Relaxed structures: Pm-3m YPt3(100) on Fm-3m LiI(100)

1 cell of YPt3(100) on 1 of LiI(100), with [001] along [011]; the film is strained by +3.3% and +3.3% in the plane and −3.3% along its normal. The learned potential PET-MAD placed the film on the substrate, for up to three pairs of terminations. DFT then relaxed up to 6 Å on each side of the interface, with the rest of the substrate held and the rest of the film rigid, and the same atoms of each slab alone.

The interface (7 I, 7 Li, 9 Pt and 3 Y atoms), relaxed in r2SCAN+rVV10:
26
Lattice="4.2215 0 0 0 4.2215 0 0 0 43.2" pbc="T T F"
I 2.116 2.107 6.534
Li 0.005 0.001 6.799
Li 2.124 2.118 9.462
I 0.003 4.219 9.594
Li 0 0 12.512
I 2.111 2.111 12.512
I 0 0 15.497
Li 2.111 2.111 15.497
Li 0 0 18.482
I 2.111 2.111 18.482
Li 2.108 2.089 21.383
I 0.014 4.197 21.465
I 2.19 2.034 24.411
Li 0.106 4.119 24.538
Pt 0.862 1.195 26.762
Pt 3.033 3.365 26.762
Pt 3.14 1.089 28.698
Y 0.985 3.243 28.661
Pt 1.021 1.116 30.628
Pt 3.112 3.208 30.628
Pt 3.113 1.118 32.575
Y 0.999 3.228 32.592
Pt 1.004 1.118 34.594
Pt 3.112 3.229 34.596
Pt 3.112 1.117 36.382
Y 1 3.23 36.655

The slab of Fm-3m LiI(100) alone (7 I and 7 Li atoms), relaxed in r2SCAN+rVV10:
14
Lattice="4.2215 0 0 0 4.2215 0 0 0 32" pbc="T T F"
I 2.116 2.107 7.038
Li 0.005 0.001 7.304
Li 2.124 2.118 9.967
I 0.003 4.219 10.098
Li 0 0 13.017
I 2.111 2.111 13.017
I 0 0 16.002
Li 2.111 2.111 16.002
Li 0 0 18.987
I 2.111 2.111 18.987
I 4.22 0.002 21.904
Li 2.108 2.114 22.03
Li 4.22 0.006 24.701
I 2.108 2.115 24.962

The strained slab of Pm-3m YPt3(100) alone (9 Pt and 3 Y atoms), relaxed in r2SCAN+rVV10:
12
Lattice="4.2215 0 0 0 4.2215 0 0 0 23.04" pbc="T T F"
Pt 1.037 1.083 6.625
Pt 3.148 3.193 6.625
Y 1.037 3.194 8.433
Pt 3.148 1.083 8.496
Pt 1.038 1.083 10.428
Pt 3.147 3.194 10.428
Pt 3.15 1.083 12.373
Y 1.035 3.193 12.389
Pt 1.04 1.084 14.392
Pt 3.149 3.195 14.394
Pt 3.149 1.083 16.18
Y 1.036 3.195 16.453

The interface (7 I, 7 Li, 9 Pt and 3 Y atoms), relaxed in r2SCAN+rVV10:
26
Lattice="4.2215 0 0 0 4.2215 0 0 0 44.8" pbc="T T F"
I 2.116 2.107 7.016
Li 0.005 0.001 7.282
Li 2.124 2.118 9.945
I 0.003 4.219 10.076
Li 0 0 12.994
I 2.111 2.111 12.994
I 0 0 15.979
Li 2.111 2.111 15.979
Li 0 0 18.965
I 2.111 2.111 18.965
Li 2.131 2.118 21.812
I 0.009 0.003 21.951
I 2.121 2.11 24.898
Li 0.015 4.215 25.634
Y 2.126 2.109 27.944
Pt 0.015 4.22 28.294
Pt 0.015 2.109 30.014
Pt 2.126 4.22 30.014
Y 2.126 2.11 32.001
Pt 0.015 4.219 31.989
Pt 2.125 0 33.948
Pt 0.016 2.107 33.948
Y 2.129 2.111 35.938
Pt 0.014 4.22 35.912
Pt 2.123 0.002 37.794
Pt 0.017 2.107 37.794

The strained slab of Pm-3m YPt3(100) alone (9 Pt and 3 Y atoms), relaxed in r2SCAN+rVV10:
12
Lattice="4.2215 0 0 0 4.2215 0 0 0 23.04" pbc="T T F"
Y 2.128 2.111 6.667
Pt 0.017 4.221 6.902
Pt 2.128 0 8.664
Pt 0.018 2.11 8.664
Pt 0.017 4.221 10.638
Y 2.128 2.111 10.66
Pt 2.127 0.002 12.606
Pt 0.018 2.108 12.606
Y 2.131 2.112 14.596
Pt 0.017 4.221 14.57
Pt 2.126 0.004 16.451
Pt 0.02 2.108 16.451
